Relaxed structures from a DFT study of Si(CH3)3 adsorbed on Ir(111)

They can include metastable forms and reference structures, such as a clean host or a free molecule. Learned potentials proposed many of the starting structures, and made any amorphous part.

A slab (C3H9Ir96Si), relaxed in rev-vdW-DF2 with the first 64 atoms held:
109
Lattice="10.9144 0 0 -5.4572 9.4522 0 0 0 27.5" pbc="T T F"
Ir 1.364 0.788 6
Ir 4.093 0.788 6
Ir 6.822 0.788 6
Ir 9.55 0.788 6
Ir 0 3.151 6
Ir 2.729 3.151 6
Ir 5.457 3.151 6
Ir 8.186 3.151 6
Ir -1.364 5.514 6
Ir 1.364 5.514 6
Ir 4.093 5.514 6
Ir 6.822 5.514 6
Ir -2.729 7.877 6
Ir 0 7.877 6
Ir 2.729 7.877 6
Ir 5.457 7.877 6
Ir 0 0 8.228
Ir 2.729 0 8.228
Ir 5.457 0 8.228
Ir 8.186 0 8.228
Ir -1.364 2.363 8.228
Ir 1.364 2.363 8.228
Ir 4.093 2.363 8.228
Ir 6.822 2.363 8.228
Ir -2.729 4.726 8.228
Ir 0 4.726 8.228
Ir 2.729 4.726 8.228
Ir 5.457 4.726 8.228
Ir -4.093 7.089 8.228
Ir -1.364 7.089 8.228
Ir 1.364 7.089 8.228
Ir 4.093 7.089 8.228
Ir 0 1.575 10.456
Ir 2.729 1.575 10.456
Ir 5.457 1.575 10.456
Ir 8.186 1.575 10.456
Ir -1.364 3.938 10.456
Ir 1.364 3.938 10.456
Ir 4.093 3.938 10.456
Ir 6.822 3.938 10.456
Ir -2.729 6.301 10.456
Ir 0 6.301 10.456
Ir 2.729 6.301 10.456
Ir 5.457 6.301 10.456
Ir -4.093 8.665 10.456
Ir -1.364 8.665 10.456
Ir 1.364 8.665 10.456
Ir 4.093 8.665 10.456
Ir 1.364 0.788 12.684
Ir 4.093 0.788 12.684
Ir 6.822 0.788 12.684
Ir 9.55 0.788 12.684
Ir 0 3.151 12.684
Ir 2.729 3.151 12.684
Ir 5.457 3.151 12.684
Ir 8.186 3.151 12.684
Ir -1.364 5.514 12.684
Ir 1.364 5.514 12.684
Ir 4.093 5.514 12.684
Ir 6.822 5.514 12.684
Ir -2.729 7.877 12.684
Ir 0 7.877 12.684
Ir 2.729 7.877 12.684
Ir 5.457 7.877 12.684
Ir 2.737 0.004 14.905
Ir 5.46 0.003 14.906
Ir -1.36 2.361 14.901
Ir 1.374 2.363 14.899
Ir 4.098 2.371 14.907
Ir 6.821 2.363 14.898
Ir 0.009 4.724 14.907
Ir 2.741 4.719 14.907
Ir 5.453 4.717 14.907
Ir 8.184 4.722 14.906
Ir -1.36 7.087 14.898
Ir 1.371 7.082 14.907
Ir 4.098 7.081 14.899
Ir 6.822 7.08 14.905
Ir -5.452 9.449 14.9
Ir 2.733 9.449 14.901
Ir 0.011 1.566 17.083
Ir 2.733 1.563 17.08
Ir 5.477 1.561 17.081
Ir 8.199 1.568 17.084
Ir -1.351 3.931 17.085
Ir 1.368 3.928 17.081
Ir 6.844 3.928 17.081
Ir -2.714 6.295 17.082
Ir 0.008 6.297 17.084
Ir 2.739 6.303 17.081
Ir 5.47 6.304 17.08
Ir -4.08 8.657 17.086
Ir -1.352 8.655 17.082
Ir 1.377 8.657 17.085
Ir 4.106 8.66 17.083
Ir 4.105 3.931 17.206
Si 4.116 3.925 19.643
H 3.22 1.6 20.019
H 5 1.596 20.017
H 1.659 4.324 20.023
H 6.578 4.311 20.015
H 2.553 5.863 20.021
H 5.692 5.855 20.021
C 4.111 2.167 20.334
C 2.597 4.809 20.338
C 5.642 4.799 20.334
H 4.112 2.216 21.438
H 2.642 4.785 21.442
H 5.601 4.771 21.438

A slab (C3H9Ir96Si), relaxed in rev-vdW-DF2 with the first 64 atoms held:
109
Lattice="10.9144 0 0 -5.4572 9.4522 0 0 0 27.5" pbc="T T F"
Ir 1.364 0.788 6
Ir 4.093 0.788 6
Ir 6.822 0.788 6
Ir 9.55 0.788 6
Ir 0 3.151 6
Ir 2.729 3.151 6
Ir 5.457 3.151 6
Ir 8.186 3.151 6
Ir -1.364 5.514 6
Ir 1.364 5.514 6
Ir 4.093 5.514 6
Ir 6.822 5.514 6
Ir -2.729 7.877 6
Ir 0 7.877 6
Ir 2.729 7.877 6
Ir 5.457 7.877 6
Ir 0 0 8.228
Ir 2.729 0 8.228
Ir 5.457 0 8.228
Ir 8.186 0 8.228
Ir -1.364 2.363 8.228
Ir 1.364 2.363 8.228
Ir 4.093 2.363 8.228
Ir 6.822 2.363 8.228
Ir -2.729 4.726 8.228
Ir 0 4.726 8.228
Ir 2.729 4.726 8.228
Ir 5.457 4.726 8.228
Ir -4.093 7.089 8.228
Ir -1.364 7.089 8.228
Ir 1.364 7.089 8.228
Ir 4.093 7.089 8.228
Ir 0 1.575 10.456
Ir 2.729 1.575 10.456
Ir 5.457 1.575 10.456
Ir 8.186 1.575 10.456
Ir -1.364 3.938 10.456
Ir 1.364 3.938 10.456
Ir 4.093 3.938 10.456
Ir 6.822 3.938 10.456
Ir -2.729 6.301 10.456
Ir 0 6.301 10.456
Ir 2.729 6.301 10.456
Ir 5.457 6.301 10.456
Ir -4.093 8.665 10.456
Ir -1.364 8.665 10.456
Ir 1.364 8.665 10.456
Ir 4.093 8.665 10.456
Ir 1.364 0.788 12.684
Ir 4.093 0.788 12.684
Ir 6.822 0.788 12.684
Ir 9.55 0.788 12.684
Ir 0 3.151 12.684
Ir 2.729 3.151 12.684
Ir 5.457 3.151 12.684
Ir 8.186 3.151 12.684
Ir -1.364 5.514 12.684
Ir 1.364 5.514 12.684
Ir 4.093 5.514 12.684
Ir 6.822 5.514 12.684
Ir -2.729 7.877 12.684
Ir 0 7.877 12.684
Ir 2.729 7.877 12.684
Ir 5.457 7.877 12.684
Ir 0 0 14.897
Ir 5.467 0 14.898
Ir 8.191 0.009 14.906
Ir 1.363 2.359 14.906
Ir 4.103 2.361 14.907
Ir 6.834 2.356 14.906
Ir 9.546 2.354 14.907
Ir -2.724 4.718 14.898
Ir 0.001 4.717 14.905
Ir 2.733 4.724 14.901
Ir 5.464 4.719 14.907
Ir -4.089 7.086 14.9
Ir -1.358 7.085 14.899
Ir 1.372 7.093 14.905
Ir 4.096 7.093 14.906
Ir -2.724 9.451 14.9
Ir 0.022 1.568 17.081
Ir 2.742 1.567 17.084
Ir 5.462 1.568 17.081
Ir -1.349 3.939 17.079
Ir 1.379 3.932 17.084
Ir 4.102 3.933 17.086
Ir 6.83 3.938 17.081
Ir -2.715 6.298 17.081
Ir 0.013 6.294 17.087
Ir 2.741 6.292 17.084
Ir 5.471 6.294 17.085
Ir 4.11 8.649 17.081
Ir -4.079 8.656 17.081
Ir -1.354 8.655 17.081
Ir 1.372 8.651 17.079
Ir 8.198 1.568 17.21
Si 8.212 1.561 19.646
H -0.239 1.185 20.015
H 5.757 1.152 20.029
H -1.828 3.892 20.019
H 7.306 3.88 20.031
H 1.197 9.068 20.018
H 4.338 9.09 20.017
C 6.698 0.669 20.339
C 9.742 0.692 20.334
C 8.202 3.318 20.34
H 6.745 0.688 21.442
H 9.703 0.717 21.437
H 8.212 3.266 21.443
